Relaxed structures from a DFT study of these cases:
- an O vacancy with added N near the interface of amorphous HfO2 on amorphous InGa3Zn2O8
- an O vacancy near the interface of amorphous HfO2 on amorphous InGa3Zn2O8

They can include metastable forms and reference structures, such as a clean host or a free molecule. Learned potentials proposed many of the starting structures, and made any amorphous part.

A periodic cell (Ga30Hf40In10NO159Zn20, net moment 1 μB), relaxed in r2SCAN:
260
Lattice="11 0 0 0 11 0 0 0 25.96" pbc="T T T"
O 6.258 8.421 0.013
Ga 0.849 4.851 0.185
O 0.629 1.343 0.388
Ga 1.8 9.37 0.555
O 4.509 5.752 0.733
O 4.292 10.992 0.663
O 0.485 8.098 0.842
O 10.265 5.842 0.94
O 3.431 8.464 0.916
Zn 4.778 1.893 0.988
In 9.742 2.444 1.103
O 7.702 9.976 1.308
Zn 7.289 0.86 1.718
O 1.825 5.527 1.659
O 7.174 5.865 1.714
Zn 7.078 7.982 1.778
In 9.788 9.813 1.827
O 1.041 10.381 1.941
Ga 1.407 1.303 2.138
O 6.228 2.613 2.139
Zn 5.725 4.569 2.103
Ga 4.507 9.777 2.096
O 3.16 2.037 2.172
Ga 0.504 6.784 2.264
O 9.016 7.786 2.342
O 0.593 3.049 2.378
O 9.338 0.863 2.478
Ga 8.885 5.617 2.544
In 3.466 6.773 2.462
O 8.894 3.73 2.55
Zn 2.627 3.854 2.682
O 5.238 8.082 2.854
O 5.781 0.054 2.999
O 1.706 7.858 3.162
O 4.239 4.905 3.361
O 3.341 10.173 3.472
Zn 7.571 2.856 3.636
O 10.588 5.806 3.552
Zn 4.069 1.016 3.693
Ga 1.501 9.668 3.728
Ga 0.167 4.08 3.889
O 10.313 9.644 3.986
O 1.166 0.763 4.059
O 8.183 6.045 4.312
In 10.084 0.797 4.522
O 1.903 4.299 4.543
In 9.07 7.947 4.5
Ga 6.761 10.66 4.49
Ga 5.474 7.867 4.706
O 7.116 8.889 4.69
O 3.495 6.91 4.862
O 8.026 0.997 4.952
O 10.239 2.97 5.024
O 6.574 3.59 5.051
Ga 3.477 5.056 5.148
O 3.686 1.962 5.257
Ga 7.241 5.172 5.593
O 1.635 9.351 5.596
O 5.918 6.43 5.731
O 5.899 0.242 6.005
In 1.917 1.198 6.004
Zn 5.076 2.888 6.149
Ga 2.784 8.052 6.102
O 4.597 8.704 6.32
O 9.772 7.891 6.454
O 10.834 0.34 6.586
Zn 0.015 9.339 6.693
Ga 7.478 1.122 6.81
Ga 10.471 3.395 6.795
O 4.067 4.52 6.818
Ga 4.777 10.373 7.129
O 10.609 5.154 7.228
O 1.107 2.662 7.265
O 8 5.13 7.302
O 3.073 0.021 7.405
Zn 5.709 7.279 7.404
O 6.319 2.359 7.541
O 9.132 2.332 7.588
Ga 9.162 6.579 7.598
O 2.086 7.455 7.697
O 8.37 10.729 7.75
Zn 1.011 5.88 8.197
O 7.452 7.631 8.228
Ga 9.928 0.675 8.258
O 5.797 10.339 8.641
Ga 4.284 4.673 8.72
O 0.453 9.79 8.66
In 7.698 3.541 8.801
Ga 7.51 9.411 8.849
Zn 1.952 2.583 8.9
O 4.602 6.698 8.861
Ga 2.237 10.328 8.897
Zn 5.508 1.537 9.199
O 3.876 2.87 9.157
O 10.273 6.845 9.175
Ga 2.913 7.412 9.428
O 6.037 4.646 9.512
O 2.473 5.487 9.536
O 3.493 9.188 9.616
O 7.36 1.7 9.771
O 1.99 0.767 9.964
Ga 10.781 8.635 9.974
O 10.017 1.051 10.107
O 9.016 9.225 10.07
In 6.356 6.624 10.168
O 8.972 4.077 10.507
O 6.499 8.819 10.515
O 1.384 3.181 10.641
Ga 9.653 5.828 10.637
O 1.386 7.806 10.613
Ga 4.934 9.899 10.664
O 4.88 0.727 10.826
Ga 8.309 0.934 11.06
Zn 0.6 0.311 11.189
In 3.335 2.007 11.244
O 8.204 6.745 11.166
Ga 1.996 4.898 11.308
O 0.122 5.288 11.581
In 10.573 3.08 11.666
Ga 8.048 8.675 11.663
O 3.592 4.024 11.774
O 5.095 6.687 11.852
O 0.071 9.546 11.885
O 8.091 10.518 12.239
O 4.609 9.444 12.417
Zn 7.981 3.868 12.475
Ga 1.091 8.006 12.51
O 7.865 1.943 12.569
Ga 4.804 5.074 12.564
O 10.762 1.261 12.728
O 2.577 0.853 12.837
O 2.137 6.284 12.832
O 6.29 4.215 13.114
Zn 5.706 8.059 13.192
Zn 9.928 10.44 13.223
O 1.127 3.561 13.301
O 10.556 7.266 13.34
O 7.618 8.12 13.363
N 9.486 4.207 13.641
Zn 3.385 10.194 13.58
Hf 0.287 5.406 13.815
Hf 1.344 1.749 14.147
O 2.046 8.592 14.065
Hf 7.26 0.823 14.167
O 4.286 5.219 14.419
Zn 8.898 7.297 14.548
Hf 3.156 6.899 14.722
O 5.538 2.012 14.78
O 8.802 10.661 14.798
O 4.899 7.908 14.964
Hf 5.734 4.013 15.116
O 0.498 10.952 15.102
O 5.987 10.57 15.292
O 8.245 2.11 15.4
O 1.65 5.596 15.363
O 2.768 2.283 15.523
O 3.208 10.515 15.485
O 10.947 2.416 15.564
O 10.085 5.817 15.556
O 7.347 5.014 15.669
Hf 9.207 3.95 15.888
Hf 9.817 0.825 16.104
Hf 1.481 9.482 16.141
Hf 4.506 0.893 16.166
O 7.935 7.828 16.168
Hf 6.144 8.821 16.422
O 2.63 7.651 16.6
O 10.934 8.059 16.661
O 5.357 4.006 17.094
Hf 0.695 6.199 17.078
Hf 1.783 3.011 17.168
O 10.982 4.118 17.155
O 10.151 10.356 17.483
O 5.915 1.212 17.607
O 5.459 7.188 17.572
Hf 9.111 8.481 17.74
O 8.462 4.269 17.756
Hf 6.855 5.614 17.804
O 9.456 1.826 17.89
O 3.468 1.902 17.907
O 4.89 9.738 17.863
O 7.474 9.703 17.872
O 2.138 10.074 17.874
O 2.214 4.83 18.019
Hf 3.651 8.088 18.42
O 0.994 1.722 18.471
O 8.233 6.845 18.701
Hf 5.257 2.845 18.811
O 10.753 5.774 18.928
Hf 10.046 3.636 18.96
O 1.639 7.516 18.986
Hf 10.074 0.402 19.233
Hf 6.405 10.957 19.207
Hf 2.67 0.48 19.314
O 6.12 4.746 19.462
O 10.126 8.449 19.54
O 3.825 6.467 19.678
O 6.907 2.088 19.793
Hf 1.776 5.624 19.927
O 4.617 0.928 19.981
O 3.249 9.429 20.078
O 8.356 10.803 20.098
O 0.777 10.787 20.175
O 0.753 3.871 20.305
O 8.873 4.529 20.326
O 4.181 3.451 20.445
O 9.885 2.056 20.454
Hf 9.455 6.519 20.463
Hf 0.953 8.772 20.52
O 6.125 9.757 20.91
O 2.358 1.601 21.104
Hf 4.729 5.342 21.191
Hf 7.546 3.291 21.278
O 0.399 6.795 21.28
O 8.042 7.704 21.323
Hf 0.558 2.268 21.541
O 2.646 5.595 21.752
Hf 8.085 9.647 21.801
Hf 4.362 9.057 21.864
O 10.259 9.475 21.928
Hf 4.192 2.021 22.011
O 6.618 4.931 22.014
O 5.276 7.197 22.019
O 2.277 8.446 22.143
O 6.202 2.153 22.502
O 9.125 5.765 22.52
O 4.223 10.973 22.521
O 8.681 2.822 22.899
O 4.227 3.985 22.912
Hf 7.222 6.709 22.971
O 0.478 3.473 23.118
Hf 1.624 6.772 23.085
O 0.428 0.933 23.233
O 7.144 8.749 23.469
O 8.662 10.772 23.481
Hf 10.651 10.153 23.741
Hf 9.663 4.358 23.837
O 3.161 1.721 24.011
O 0.329 8.214 23.972
O 4.256 8.931 24.015
Hf 7.097 2.221 24.404
O 3.088 6.368 24.413
O 0.291 5.793 24.503
O 5.779 5.981 24.471
Hf 3.924 10.867 24.562
O 6.069 0.33 24.687
Hf 1.267 2.178 24.675
Hf 4.134 4.495 24.799
O 8.413 6.701 24.776
O 8.018 3.976 25.012
O 1.919 10.313 24.959
Hf 7.489 9.966 25.143
O 5.42 3.015 25.403
Hf 10.177 7.363 25.396
Hf 4.618 7.469 25.367
O 10.658 3.496 25.515
O 2.318 3.827 25.473
O 9.596 9.435 25.495
Zn 7.202 5.509 25.812
O 8.207 1.319 25.881

A periodic cell (Ga30Hf40In10NO159Zn20, net moment 1 μB), relaxed in r2SCAN:
260
Lattice="11 0 0 0 11 0 0 0 25.96" pbc="T T T"
O 6.274 8.393 0.004
Ga 0.876 4.824 0.189
O 0.639 1.325 0.399
Ga 1.809 9.362 0.568
O 4.513 5.731 0.75
O 4.3 10.988 0.669
O 10.288 5.83 0.933
O 0.484 8.099 0.852
O 3.441 8.455 0.919
Zn 4.789 1.884 1.01
In 9.748 2.452 1.11
O 7.719 9.96 1.292
Zn 7.304 0.848 1.71
O 1.835 5.526 1.664
O 7.182 5.862 1.714
Zn 7.084 7.98 1.776
In 9.8 9.808 1.819
O 1.054 10.38 1.954
Ga 1.41 1.309 2.144
O 6.24 2.63 2.146
Zn 5.714 4.577 2.098
Ga 4.511 9.784 2.104
O 3.165 2.038 2.181
Ga 0.509 6.782 2.266
O 0.595 3.058 2.375
O 9.015 7.779 2.358
O 9.337 0.865 2.477
In 3.466 6.78 2.471
O 8.914 3.746 2.576
Ga 8.881 5.637 2.568
Zn 2.629 3.853 2.699
O 5.243 8.094 2.853
O 5.782 0.072 2.986
O 1.703 7.87 3.164
O 4.23 4.917 3.378
O 3.35 10.176 3.49
Zn 7.56 2.884 3.644
O 10.585 5.819 3.557
Zn 4.052 1.02 3.718
Ga 1.499 9.686 3.735
Ga 0.141 4.086 3.879
O 10.294 9.667 3.983
O 1.161 0.796 4.065
O 8.178 6.073 4.336
In 10.069 0.816 4.519
In 9.045 7.987 4.51
Ga 6.741 10.707 4.498
O 1.877 4.3 4.554
Ga 5.451 7.922 4.71
O 7.094 8.938 4.71
O 8.005 1.05 4.944
O 3.478 6.934 4.859
O 10.232 2.994 5.045
O 6.576 3.627 5.073
Ga 3.441 5.083 5.15
O 3.659 2.037 5.238
Ga 7.205 5.226 5.61
O 1.598 9.379 5.592
O 5.896 6.496 5.745
O 5.845 0.324 5.978
In 1.867 1.357 6.007
Zn 5.047 2.951 6.141
Ga 2.742 8.077 6.08
O 4.541 8.77 6.305
O 9.727 7.963 6.471
O 10.804 0.408 6.577
Zn 10.994 9.398 6.697
Ga 7.448 1.216 6.793
Ga 10.393 3.461 6.817
O 4.033 4.575 6.824
Ga 4.687 10.459 7.089
O 1.031 2.752 7.323
O 7.917 5.219 7.34
O 10.505 5.219 7.273
O 2.995 0.147 7.403
Zn 5.646 7.353 7.409
O 6.269 2.423 7.552
O 9.064 2.389 7.61
Ga 9.089 6.671 7.622
O 1.999 7.487 7.651
O 8.316 10.822 7.747
Zn 0.919 5.944 8.215
O 7.395 7.723 8.229
Ga 9.903 0.711 8.263
O 5.745 10.423 8.576
Ga 4.186 4.751 8.725
O 0.348 9.917 8.675
In 7.629 3.645 8.83
Ga 7.427 9.511 8.821
O 4.522 6.782 8.862
Ga 2.139 10.489 8.911
Zn 1.751 2.721 9.024
Zn 5.463 1.564 9.141
O 3.733 2.964 9.174
O 10.179 6.981 9.21
Ga 2.829 7.507 9.364
O 5.928 4.721 9.529
O 2.377 5.566 9.541
O 3.413 9.293 9.489
O 7.22 1.905 9.893
Ga 10.677 8.763 10.017
O 1.875 0.871 10.061
O 9.948 1.119 10.118
O 8.889 9.446 10.108
In 6.306 6.7 10.153
O 1.359 7.91 10.548
O 6.364 8.888 10.478
O 8.825 4.236 10.559
Ga 4.813 9.949 10.605
O 4.791 0.754 10.722
O 1.126 3.364 10.715
Ga 9.518 5.954 10.664
Ga 8.277 1.074 11.04
In 3.342 2.104 11.179
O 8.125 6.968 11.174
Zn 0.442 0.378 11.291
Ga 1.823 5.042 11.32
Ga 7.886 8.925 11.646
O 10.931 5.481 11.707
O 10.985 9.575 11.829
In 10.393 3.11 11.866
O 3.36 4.085 11.867
O 5.185 6.605 11.911
O 7.614 10.807 12.22
O 4.356 9.394 12.301
Ga 1.208 8.128 12.434
O 8.484 2.203 12.54
Zn 7.729 4.047 12.508
Ga 4.764 4.99 12.55
O 2.055 6.39 12.768
O 0.192 1.399 12.87
O 2.988 1.178 12.997
O 5.982 3.774 13.142
Zn 5.585 8.153 13.103
O 7.51 8.371 13.35
O 0.73 3.821 13.549
O 10.629 7.672 13.496
N 8.95 5.156 13.551
Zn 3.395 10.353 13.578
Zn 10.124 9.544 13.75
Hf 0.079 5.729 13.861
O 2.182 8.67 14.004
Hf 7.448 0.816 14.08
Hf 1.661 2.148 14.09
Zn 8.293 6.876 14.249
O 4.26 5.304 14.35
Hf 3.167 6.949 14.655
O 8.837 10.63 14.757
O 4.962 7.897 14.923
O 5.772 1.839 14.956
O 0.318 10.402 15.043
O 8.692 2.14 15.236
Hf 5.224 3.76 15.218
O 6.193 10.428 15.221
O 1.6 5.785 15.276
O 3.169 2.951 15.44
O 3.139 10.713 15.473
O 7.076 4.84 15.696
O 10.068 5.734 15.707
O 0.8 1.767 15.849
Hf 8.931 4.053 15.906
Hf 10.045 0.721 16.035
O 8.002 7.68 16.058
Hf 1.585 9.379 16.155
Hf 4.801 0.519 16.287
Hf 6.254 8.674 16.342
O 2.788 7.665 16.572
O 0.04 7.954 16.758
O 0.018 3.887 17.021
Hf 0.681 6.032 17.055
Hf 1.955 2.9 17.187
O 5.279 3.947 17.224
O 10.087 10.266 17.475
O 5.508 7.15 17.603
O 4.906 9.769 17.605
O 6.139 1.159 17.681
Hf 9.166 8.333 17.692
O 3.578 1.692 17.816
O 9.628 1.728 17.84
O 8.432 4.157 17.773
Hf 6.765 5.511 17.85
O 7.486 9.509 17.905
O 2.178 9.991 17.918
O 2.204 4.776 17.988
Hf 3.694 8.039 18.421
O 1.142 1.705 18.651
O 8.245 6.711 18.665
Hf 5.318 2.71 18.874
Hf 10.158 3.518 18.91
O 10.78 5.645 18.898
O 1.713 7.458 19.021
Hf 10.17 0.323 19.207
Hf 6.553 10.882 19.241
Hf 2.737 0.402 19.325
O 6.18 4.622 19.537
O 10.136 8.32 19.525
O 3.879 6.348 19.634
O 6.992 2 19.868
Hf 1.824 5.561 19.917
O 4.702 0.862 19.969
O 3.449 9.363 20.044
O 8.455 10.719 20.091
O 0.841 10.668 20.181
O 0.806 3.819 20.321
O 8.948 4.412 20.291
O 9.956 1.968 20.435
Hf 9.466 6.404 20.436
O 4.186 3.369 20.451
Hf 0.934 8.671 20.517
O 6.206 9.697 20.916
O 2.426 1.477 21.154
Hf 4.755 5.269 21.201
Hf 7.607 3.253 21.296
O 0.413 6.696 21.274
O 8.084 7.618 21.322
Hf 0.629 2.196 21.516
O 2.69 5.551 21.745
Hf 8.15 9.564 21.802
Hf 4.431 9.006 21.867
O 10.303 9.385 21.933
Hf 4.236 1.965 22.043
O 6.641 4.875 22.042
O 5.306 7.134 22.006
O 2.321 8.385 22.09
O 6.236 2.119 22.53
O 9.136 5.673 22.508
O 4.302 10.921 22.539
O 8.723 2.749 22.916
O 4.248 3.937 22.922
Hf 7.248 6.649 22.972
O 0.525 3.404 23.109
Hf 1.664 6.728 23.074
O 0.46 0.883 23.234
O 7.147 8.705 23.447
O 8.704 10.703 23.47
Hf 10.696 10.106 23.74
Hf 9.717 4.288 23.82
O 3.2 1.673 24.022
O 0.4 8.178 23.983
O 4.258 8.88 24.023
Hf 7.12 2.201 24.419
O 3.115 6.323 24.412
O 0.321 5.752 24.489
O 5.802 5.946 24.489
Hf 3.957 10.82 24.571
O 6.107 0.292 24.707
Hf 1.298 2.13 24.678
Hf 4.158 4.46 24.806
O 8.439 6.709 24.764
O 8.055 3.962 25
O 1.935 10.3 24.968
Hf 7.517 9.916 25.123
O 5.446 2.99 25.417
Hf 10.215 7.326 25.385
Hf 4.635 7.431 25.381
O 10.692 3.468 25.517
O 2.344 3.788 25.483
O 9.629 9.404 25.489
Zn 7.256 5.494 25.814
O 8.239 1.317 25.893

A periodic cell (Ga30Hf40In10NO159Zn20, net moment 1 μB), relaxed in r2SCAN:
260
Lattice="11 0 0 0 11 0 0 0 25.96" pbc="T T T"
O 6.3 8.389 0.006
Ga 0.87 4.841 0.194
O 0.628 1.322 0.364
Ga 1.824 9.346 0.549
O 4.525 5.741 0.722
O 4.3 10.979 0.652
O 0.561 8.03 0.803
O 10.283 5.828 0.943
O 3.463 8.454 0.907
Zn 4.778 1.882 0.983
In 9.731 2.436 1.089
O 7.705 9.956 1.326
Zn 7.289 0.85 1.727
O 1.845 5.505 1.673
O 7.189 5.865 1.72
Zn 7.095 7.97 1.789
In 9.791 9.815 1.835
O 1.036 10.356 1.924
Ga 1.403 1.292 2.117
O 6.233 2.605 2.137
Zn 5.74 4.56 2.103
Ga 4.519 9.769 2.09
O 3.161 2.019 2.16
Ga 0.519 6.768 2.265
O 9.052 7.777 2.338
O 0.594 3.034 2.366
O 9.343 0.861 2.473
O 8.895 3.719 2.547
Ga 8.901 5.604 2.547
In 3.48 6.763 2.458
Zn 2.643 3.835 2.68
O 5.25 8.074 2.849
O 5.784 0.049 2.994
O 1.715 7.854 3.156
O 4.253 4.891 3.355
O 3.346 10.166 3.458
Zn 7.575 2.851 3.64
O 10.603 5.789 3.553
Zn 4.065 1.007 3.691
Ga 1.507 9.667 3.72
Ga 0.181 4.063 3.882
O 1.18 0.759 4.044
O 10.315 9.646 3.987
O 8.196 6.039 4.315
In 10.098 0.798 4.517
O 1.917 4.269 4.541
In 9.081 7.943 4.499
Ga 6.771 10.661 4.484
Ga 5.489 7.866 4.698
O 7.128 8.89 4.676
O 3.503 6.891 4.846
O 8.037 0.999 4.942
O 10.247 2.963 5.02
O 6.591 3.584 5.064
Ga 3.488 5.039 5.142
O 3.698 1.974 5.246
Ga 7.25 5.171 5.601
O 1.632 9.339 5.579
O 5.934 6.438 5.729
O 5.908 0.253 5.99
In 1.919 1.242 5.999
Ga 2.781 8.04 6.072
Zn 5.088 2.884 6.159
O 4.594 8.703 6.294
O 9.76 7.904 6.459
O 10.851 0.355 6.571
Zn 0.021 9.345 6.681
Ga 7.505 1.127 6.802
Ga 10.458 3.4 6.793
O 4.09 4.525 6.812
Ga 4.767 10.376 7.093
O 10.592 5.165 7.2
O 1.102 2.691 7.274
O 7.99 5.131 7.318
O 3.068 0.031 7.376
Zn 5.687 7.28 7.4
O 6.332 2.346 7.551
O 9.136 2.324 7.594
Ga 9.157 6.581 7.597
O 2.077 7.454 7.663
O 8.389 10.731 7.742
Zn 0.988 5.891 8.179
O 7.433 7.634 8.236
Ga 9.959 0.659 8.264
O 0.444 9.828 8.642
O 5.8 10.331 8.598
Ga 4.274 4.673 8.722
In 7.699 3.532 8.825
Ga 7.509 9.423 8.84
O 4.592 6.7 8.868
Ga 2.233 10.365 8.882
Zn 1.861 2.634 8.953
O 3.841 2.871 9.122
Zn 5.559 1.458 9.159
O 10.259 6.856 9.171
Ga 2.895 7.422 9.392
O 6.028 4.642 9.521
O 2.439 5.486 9.504
O 3.489 9.203 9.568
O 7.387 1.676 9.793
O 2.009 0.799 9.96
Ga 10.784 8.682 9.977
O 10.063 1.047 10.116
In 6.385 6.639 10.139
O 9.009 9.258 10.061
O 8.921 4.096 10.538
O 6.506 8.857 10.522
Ga 9.63 5.829 10.623
O 1.389 7.813 10.567
O 1.293 3.205 10.699
Ga 4.914 9.885 10.652
O 4.921 0.709 10.798
Ga 8.385 0.91 11.048
In 3.414 2.064 11.145
Zn 0.643 0.393 11.236
O 8.212 6.785 11.177
Ga 1.947 4.931 11.285
O 0.084 5.329 11.611
O 3.559 4.079 11.711
Ga 8.062 8.718 11.671
In 10.508 3.091 11.837
O 0.11 9.585 11.819
O 5.201 6.637 11.861
O 8.205 10.543 12.297
O 4.532 9.376 12.376
Zn 7.802 3.898 12.467
Ga 1.115 8.063 12.47
O 8.072 1.971 12.559
Ga 4.815 5.043 12.554
O 2.789 0.973 12.798
O 2.093 6.342 12.792
O 10.977 1.297 12.869
O 6.09 3.934 13.201
Zn 5.701 8.053 13.165
O 10.575 7.37 13.345
Zn 10.075 10.458 13.343
O 1.156 3.645 13.424
O 7.6 8.169 13.363
N 9.398 4.242 13.549
Zn 3.404 10.248 13.549
Hf 0.232 5.467 13.795
O 2.092 8.658 14.025
Hf 7.354 0.867 14.151
Hf 1.712 1.904 14.175
O 4.177 5.274 14.33
Zn 8.97 7.514 14.531
Hf 3.112 6.944 14.667
O 4.887 7.886 14.933
O 8.698 10.68 14.92
O 5.694 1.892 14.957
O 0.207 10.53 14.989
Hf 5.272 3.844 15.21
O 5.996 10.462 15.174
O 8.545 2.192 15.291
O 1.579 5.704 15.301
O 2.939 10.904 15.344
O 3.124 2.807 15.453
O 9.98 5.891 15.499
O 7.012 4.939 15.679
Hf 8.874 4.165 15.778
O 0.643 1.867 15.886
Hf 9.91 0.803 16.108
Hf 1.442 9.452 16.1
O 7.964 7.836 16.165
Hf 4.641 0.603 16.266
Hf 6.147 8.754 16.34
O 2.613 7.693 16.558
O 10.892 8.057 16.717
O 10.895 4.033 16.935
Hf 0.578 6.148 17.012
Hf 1.852 2.975 17.168
O 5.215 4.008 17.207
O 4.69 9.785 17.451
O 10.013 10.366 17.547
O 5.425 7.22 17.59
O 5.991 1.175 17.689
O 8.384 4.292 17.719
Hf 6.735 5.59 17.839
Hf 9.042 8.488 17.792
O 2.054 10.124 17.843
O 3.466 1.782 17.861
O 9.506 1.826 17.884
O 2.099 4.851 17.963
O 7.327 9.626 17.973
Hf 3.604 8.102 18.374
O 1.018 1.808 18.656
O 8.158 6.822 18.705
Hf 5.243 2.793 18.857
Hf 10.053 3.633 18.854
O 10.705 5.747 18.851
O 1.631 7.551 19.003
Hf 6.524 0.021 19.329
Hf 2.66 0.47 19.325
Hf 10.135 0.457 19.256
O 6.082 4.719 19.503
O 3.801 6.429 19.626
O 10.081 8.391 19.569
O 6.945 2.09 19.84
Hf 1.765 5.649 19.891
O 4.644 0.928 19.995
O 3.397 9.438 19.997
O 8.431 10.811 20.149
O 8.847 4.494 20.23
O 0.8 10.738 20.183
O 0.714 3.934 20.303
O 4.135 3.428 20.442
Hf 9.422 6.462 20.429
O 9.862 2.095 20.478
Hf 0.879 8.739 20.534
O 6.186 9.78 20.973
O 2.357 1.585 21.137
Hf 4.715 5.324 21.172
Hf 7.613 3.288 21.313
O 0.376 6.756 21.266
O 8.059 7.676 21.334
Hf 0.568 2.337 21.517
O 2.643 5.585 21.724
Hf 4.383 9.045 21.838
Hf 8.14 9.613 21.843
Hf 4.191 2.01 22.026
O 6.609 4.902 22.015
O 5.293 7.184 21.989
O 10.288 9.454 21.954
O 2.297 8.422 22.078
O 9.106 5.668 22.443
O 6.209 2.143 22.509
O 4.212 10.955 22.512
O 4.222 3.979 22.907
O 8.681 2.819 22.966
Hf 7.239 6.663 22.95
O 0.464 3.49 23.128
Hf 1.642 6.753 23.066
O 0.434 0.94 23.221
O 7.234 8.695 23.512
O 8.7 10.756 23.507
Hf 10.695 10.156 23.765
Hf 9.637 4.394 23.899
O 3.168 1.706 24.019
O 0.351 8.198 23.96
O 4.282 8.912 23.997
Hf 7.098 2.194 24.409
O 3.113 6.362 24.39
O 0.322 5.784 24.502
O 5.807 5.967 24.467
Hf 3.929 10.848 24.549
O 6.072 0.296 24.668
Hf 1.263 2.183 24.657
O 8.51 6.519 24.716
Hf 4.143 4.485 24.797
O 1.92 10.279 24.942
O 8.028 3.909 25.103
Hf 7.511 9.967 25.163
O 5.417 2.995 25.397
Hf 10.209 7.35 25.393
Hf 4.646 7.458 25.357
O 10.676 3.49 25.526
O 2.332 3.821 25.471
O 9.623 9.404 25.518
Zn 7.205 5.481 25.822
O 8.202 1.252 25.881
